Relaxed structures: Fm-3m BaO(100) on Immm RbO(011)

10 cells of BaO(100) on 8 of RbO(011), with [01-1] along [3-11]; the film is strained by +1.7% and −1.4% in the plane and +0.2% along its normal. The learned potential PET-MAD placed the film on the substrate, for up to three pairs of terminations. DFT then relaxed up to 6 Å on each side of the interface, with the rest of the substrate held and the rest of the film rigid, and the same atoms of each slab alone.

The interface (70 Ba, 134 O and 64 Rb atoms), relaxed in r2SCAN+rVV10:
268
Lattice="-6.21 4.6033 0 -14.4901 -13.8101 0 0 0 50.4" pbc="T T F"
Rb -14.503 -12.182 7.476
Rb -16.573 -7.579 7.476
Rb -12.433 -7.579 7.476
Rb -8.293 -7.579 7.476
Rb -10.363 -2.975 7.476
Rb -6.223 -2.975 7.476
Rb -8.293 1.628 7.476
Rb -4.153 1.628 7.476
O -18.646 -9.355 8.031
O -14.506 -9.355 8.031
O -10.366 -9.355 8.031
O -12.436 -4.752 8.031
O -8.296 -4.752 8.031
O -10.366 -0.148 8.031
O -6.226 -0.148 8.031
O -2.086 -0.148 8.031
O -18.648 -8.367 9.18
O -14.507 -8.367 9.18
O -10.367 -8.367 9.18
O -12.437 -3.763 9.18
O -8.297 -3.763 9.18
O -4.157 -3.763 9.18
O -6.227 0.84 9.18
O -2.087 0.84 9.18
Rb -16.572 -10.162 9.721
Rb -12.432 -10.162 9.721
Rb -14.502 -5.559 9.721
Rb -10.362 -5.559 9.721
Rb -6.222 -5.559 9.721
Rb -8.292 -0.956 9.721
Rb -4.151 -0.956 9.721
Rb -6.222 3.648 9.721
Rb -18.63 -8.301 12.043
Rb -14.49 -8.301 12.043
Rb -10.35 -8.301 12.043
Rb -12.42 -3.698 12.043
Rb -8.28 -3.698 12.043
Rb -4.14 -3.698 12.043
Rb -6.21 0.906 12.043
Rb -2.07 0.906 12.043
O -16.56 -10.106 12.579
O -12.42 -10.106 12.579
O -14.49 -5.503 12.579
O -10.35 -5.503 12.579
O -6.21 -5.503 12.579
O -8.28 -0.9 12.579
O -4.14 -0.9 12.579
O -6.21 3.704 12.579
O -14.49 -13.73 13.736
O -16.56 -9.127 13.736
O -12.42 -9.127 13.736
O -14.49 -4.524 13.736
O -10.35 -4.524 13.736
O -6.21 -4.524 13.736
O -8.28 0.08 13.736
O -4.14 0.08 13.736
Rb -14.49 -10.932 14.272
Rb -16.56 -6.329 14.272
Rb -12.42 -6.329 14.272
Rb -8.28 -6.329 14.272
Rb -10.35 -1.726 14.272
Rb -6.21 -1.726 14.272
Rb -2.07 -1.726 14.272
Rb -4.14 2.878 14.272
Rb -14.49 -13.661 16.584
Rb -16.56 -9.058 16.584
Rb -12.42 -9.058 16.584
Rb -14.49 -4.454 16.584
Rb -10.35 -4.454 16.584
Rb -6.21 -4.454 16.584
Rb -8.28 0.149 16.584
Rb -4.14 0.149 16.584
O -14.49 -10.863 17.12
O -16.56 -6.26 17.12
O -12.42 -6.26 17.12
O -8.28 -6.26 17.12
O -10.35 -1.656 17.12
O -6.21 -1.656 17.12
O -2.07 -1.656 17.12
O -4.14 2.947 17.12
O -18.63 -9.884 18.276
O -14.49 -9.884 18.276
O -16.56 -5.28 18.276
O -12.42 -5.28 18.276
O -8.28 -5.28 18.276
O -10.35 -0.677 18.276
O -6.21 -0.677 18.276
O -2.07 -0.677 18.276
Rb -16.567 -11.657 18.837
Rb -12.43 -11.668 18.818
Rb -14.488 -7.074 18.832
Rb -10.338 -7.087 18.82
Rb -12.412 -2.503 18.798
Rb -8.267 -2.5 18.804
Rb -4.14 -2.493 18.794
Rb -6.226 2.13 18.813
Rb -18.736 -9.731 21.131
Rb -8.175 -5.294 21.133
Rb -10.289 -0.7 21.084
Rb -6.21 -0.577 21.089
Rb -2.147 -0.535 21.094
Rb -10.333 -9.843 21.173
Rb -14.558 -9.741 21.189
Rb -12.348 -5.268 21.175
O -12.311 -2.537 21.639
O -8.205 -2.467 21.643
O -4.131 -2.398 21.57
O -6.324 2.244 21.648
O -12.489 -11.585 21.673
O -10.246 -7.073 21.729
O -16.687 -11.49 21.754
O -14.475 -7.034 21.803
O -4.155 -1.395 22.698
O -12.496 -10.582 22.795
O -10.205 -6.057 22.841
O -12.305 -1.551 22.777
O -8.194 -1.473 22.775
O -6.367 3.223 22.792
O -16.683 -10.532 22.921
O -14.472 -6.087 22.973
Rb -6.083 -3.298 23.185
Rb -14.671 -12.387 23.291
Rb -8.367 1.327 23.259
Rb -4.29 1.531 23.32
Rb -16.699 -7.753 23.424
Rb -12.321 -7.781 23.391
Rb -14.393 -3.336 23.367
Rb -10.168 -3.28 23.373
Ba -16.616 -10.343 26.162
Ba -14.388 -6.916 26.251
Ba -9.13 -6.026 26.276
Ba -9.874 -0.512 26.336
Ba -7.408 2.706 26.319
Ba -11.311 -9.36 26.37
O -17.032 -7.538 26.432
O -14.806 -4.216 26.43
Ba -12.191 -3.657 26.396
O -9.505 -3.366 26.447
Ba -4.429 0.194 26.435
O -1.686 0.8 26.433
Ba -13.447 -12.532 26.46
O -13.954 -9.853 26.49
O -11.747 -6.671 26.462
O -6.364 -5.589 26.536
Ba -6.82 -2.815 26.464
O -4.106 -2.514 26.513
O -7.129 -0.044 26.504
O -4.797 2.991 26.485
O -13.527 -12.547 29.021
O -16.649 -10.263 29.049
O -11.29 -9.34 28.993
O -14.397 -6.958 29.005
O -9.055 -6.058 29
O -12.147 -3.759 28.989
O -6.763 -2.828 29.039
O -9.847 -0.579 28.999
O -4.436 0.297 29.025
O -7.53 2.686 29.001
Ba -13.998 -9.743 29.061
Ba -17.025 -7.51 29.072
Ba -11.734 -6.547 29.056
Ba -6.37 -5.595 29.094
Ba -14.843 -4.219 29.068
Ba -9.474 -3.315 29.091
Ba -4.009 -2.433 29.1
Ba -7.16 -0.065 29.098
Ba -1.728 0.826 29.075
Ba -4.803 3.087 29.077
Ba -13.564 -12.534 31.853
Ba -16.669 -10.233 31.853
O -13.978 -9.772 31.853
Ba -11.287 -9.312 31.853
O -17.083 -7.471 31.853
Ba -14.392 -7.01 31.853
O -11.701 -6.55 31.853
Ba -9.01 -6.09 31.853
O -6.319 -5.629 31.853
O -14.806 -4.248 31.853
Ba -12.115 -3.788 31.853
O -9.424 -3.328 31.853
Ba -6.733 -2.867 31.853
O -4.042 -2.407 31.853
Ba -9.838 -0.566 31.853
O -7.147 -0.105 31.853
Ba -4.456 0.355 31.853
O -1.765 0.815 31.853
Ba -7.561 2.657 31.853
O -4.87 3.117 31.853
O -13.564 -12.534 34.616
O -16.669 -10.233 34.616
Ba -13.978 -9.772 34.616
O -11.287 -9.312 34.616
Ba -17.083 -7.471 34.616
O -14.392 -7.01 34.616
Ba -11.701 -6.55 34.616
O -9.01 -6.09 34.616
Ba -6.319 -5.629 34.616
Ba -14.806 -4.248 34.616
O -12.115 -3.788 34.616
Ba -9.424 -3.328 34.616
O -6.733 -2.867 34.616
Ba -4.042 -2.407 34.616
O -9.838 -0.566 34.616
Ba -7.147 -0.105 34.616
O -4.456 0.355 34.616
Ba -1.765 0.815 34.616
O -7.561 2.657 34.616
Ba -4.87 3.117 34.616
Ba -13.564 -12.534 37.379
Ba -16.669 -10.233 37.379
O -13.978 -9.772 37.379
Ba -11.287 -9.312 37.379
O -17.083 -7.471 37.379
Ba -14.392 -7.01 37.379
O -11.701 -6.55 37.379
Ba -9.01 -6.09 37.379
O -6.319 -5.629 37.379
O -14.806 -4.248 37.379
Ba -12.115 -3.788 37.379
O -9.424 -3.328 37.379
Ba -6.733 -2.867 37.379
O -4.042 -2.407 37.379
Ba -9.838 -0.566 37.379
O -7.147 -0.105 37.379
Ba -4.456 0.355 37.379
O -1.765 0.815 37.379
Ba -7.561 2.657 37.379
O -4.87 3.117 37.379
O -13.572 -12.538 40.216
O -16.677 -10.236 40.216
Ba -13.977 -9.769 40.157
O -11.295 -9.316 40.216
Ba -17.082 -7.468 40.157
O -14.4 -7.014 40.216
Ba -11.7 -6.547 40.157
O -9.018 -6.093 40.216
Ba -6.318 -5.626 40.157
Ba -14.805 -4.245 40.157
O -12.123 -3.792 40.216
Ba -9.423 -3.324 40.157
O -6.741 -2.871 40.216
Ba -4.041 -2.404 40.157
O -9.846 -0.569 40.216
Ba -7.146 -0.102 40.157
O -4.464 0.352 40.216
Ba -1.764 0.819 40.157
O -7.569 2.653 40.216
Ba -4.869 3.12 40.157
O -13.979 -9.789 42.747
O -17.084 -7.487 42.747
O -11.702 -6.567 42.747
O -6.32 -5.646 42.747
O -14.807 -4.265 42.747
O -9.425 -3.344 42.747
O -4.043 -2.424 42.747
O -7.148 -0.122 42.747
O -1.766 0.799 42.747
O -4.871 3.1 42.747
Ba -13.565 -12.536 42.885
Ba -16.67 -10.235 42.885
Ba -11.288 -9.314 42.885
Ba -14.393 -7.012 42.885
Ba -9.011 -6.092 42.885
Ba -12.116 -3.79 42.885
Ba -6.734 -2.869 42.885
Ba -9.839 -0.568 42.885
Ba -4.457 0.353 42.885
Ba -7.562 2.655 42.885

The strained slab of Fm-3m BaO(100) alone (70 Ba and 70 O atoms), relaxed in r2SCAN+rVV10:
140
Lattice="-6.21 4.6033 0 -14.4901 -13.8101 0 0 0 30.24" pbc="T T F"
Ba -13.568 -12.54 6.863
Ba -16.674 -10.239 6.862
Ba -11.289 -9.317 6.862
Ba -14.397 -7.018 6.861
Ba -9.009 -6.099 6.862
Ba -12.114 -3.798 6.863
Ba -6.731 -2.878 6.863
Ba -9.835 -0.579 6.862
Ba -4.458 0.346 6.862
Ba -7.564 2.65 6.862
O -13.971 -9.779 6.998
O -17.076 -7.479 6.997
O -11.694 -6.557 6.997
O -6.315 -5.633 6.997
O -14.8 -4.256 6.997
O -9.422 -3.33 6.997
O -4.04 -2.405 6.998
O -7.146 -0.109 6.998
O -1.762 0.81 6.997
O -4.865 3.114 6.998
O -13.565 -12.534 9.506
O -16.67 -10.231 9.507
O -11.288 -9.311 9.506
O -14.393 -7.01 9.507
O -9.011 -6.089 9.504
O -12.115 -3.788 9.507
O -6.734 -2.868 9.507
O -9.839 -0.565 9.507
O -4.458 0.357 9.507
O -7.563 2.658 9.507
Ba -13.982 -9.767 9.587
Ba -17.09 -7.469 9.588
Ba -11.704 -6.549 9.588
Ba -6.319 -5.628 9.587
Ba -14.809 -4.248 9.587
Ba -9.426 -3.331 9.588
Ba -4.044 -2.404 9.587
Ba -7.151 -0.104 9.587
Ba -1.768 0.819 9.588
Ba -4.875 3.117 9.587
Ba -13.563 -12.529 12.365
Ba -16.668 -10.227 12.365
O -13.977 -9.767 12.365
Ba -11.286 -9.307 12.365
O -17.082 -7.465 12.365
Ba -14.391 -7.005 12.365
O -11.699 -6.545 12.365
Ba -9.008 -6.084 12.365
O -6.317 -5.624 12.365
O -14.805 -4.243 12.365
Ba -12.113 -3.783 12.365
O -9.422 -3.322 12.365
Ba -6.731 -2.862 12.365
O -4.04 -2.402 12.365
Ba -9.836 -0.56 12.365
O -7.145 -0.1 12.365
Ba -4.454 0.36 12.365
O -1.763 0.821 12.365
Ba -7.559 2.662 12.365
O -4.868 3.122 12.365
O -13.563 -12.529 15.128
O -16.668 -10.227 15.128
Ba -13.977 -9.767 15.128
O -11.286 -9.307 15.128
Ba -17.082 -7.465 15.128
O -14.391 -7.005 15.128
Ba -11.699 -6.545 15.128
O -9.008 -6.084 15.128
Ba -6.317 -5.624 15.128
Ba -14.805 -4.243 15.128
O -12.113 -3.783 15.128
Ba -9.422 -3.322 15.128
O -6.731 -2.862 15.128
Ba -4.04 -2.402 15.128
O -9.836 -0.56 15.128
Ba -7.145 -0.1 15.128
O -4.454 0.36 15.128
Ba -1.763 0.821 15.128
O -7.559 2.662 15.128
Ba -4.868 3.122 15.128
Ba -13.563 -12.529 17.891
Ba -16.668 -10.227 17.891
O -13.977 -9.767 17.891
Ba -11.286 -9.307 17.891
O -17.082 -7.465 17.891
Ba -14.391 -7.005 17.891
O -11.699 -6.545 17.891
Ba -9.008 -6.084 17.891
O -6.317 -5.624 17.891
O -14.805 -4.243 17.891
Ba -12.113 -3.783 17.891
O -9.422 -3.322 17.891
Ba -6.731 -2.862 17.891
O -4.04 -2.402 17.891
Ba -9.836 -0.56 17.891
O -7.145 -0.1 17.891
Ba -4.454 0.36 17.891
O -1.763 0.821 17.891
Ba -7.559 2.662 17.891
O -4.868 3.122 17.891
O -13.571 -12.533 20.729
O -16.676 -10.231 20.729
Ba -13.976 -9.764 20.669
O -11.294 -9.31 20.729
Ba -17.081 -7.462 20.669
O -14.399 -7.009 20.729
Ba -11.699 -6.542 20.669
O -9.017 -6.088 20.729
Ba -6.317 -5.621 20.669
Ba -14.804 -4.24 20.669
O -12.122 -3.786 20.729
Ba -9.422 -3.319 20.669
O -6.74 -2.866 20.729
Ba -4.04 -2.398 20.669
O -9.845 -0.564 20.729
Ba -7.145 -0.097 20.669
O -4.463 0.357 20.729
Ba -1.762 0.824 20.669
O -7.568 2.658 20.729
Ba -4.867 3.126 20.669
O -13.978 -9.784 23.259
O -17.083 -7.482 23.259
O -11.701 -6.561 23.259
O -6.319 -5.641 23.259
O -14.806 -4.26 23.259
O -9.424 -3.339 23.259
O -4.042 -2.418 23.259
O -7.147 -0.117 23.259
O -1.765 0.804 23.259
O -4.87 3.106 23.259
Ba -13.564 -12.531 23.397
Ba -16.669 -10.229 23.397
Ba -11.287 -9.309 23.397
Ba -14.392 -7.007 23.397
Ba -9.01 -6.086 23.397
Ba -12.115 -3.785 23.397
Ba -6.733 -2.864 23.397
Ba -9.838 -0.562 23.397
Ba -4.456 0.358 23.397
Ba -7.561 2.66 23.397
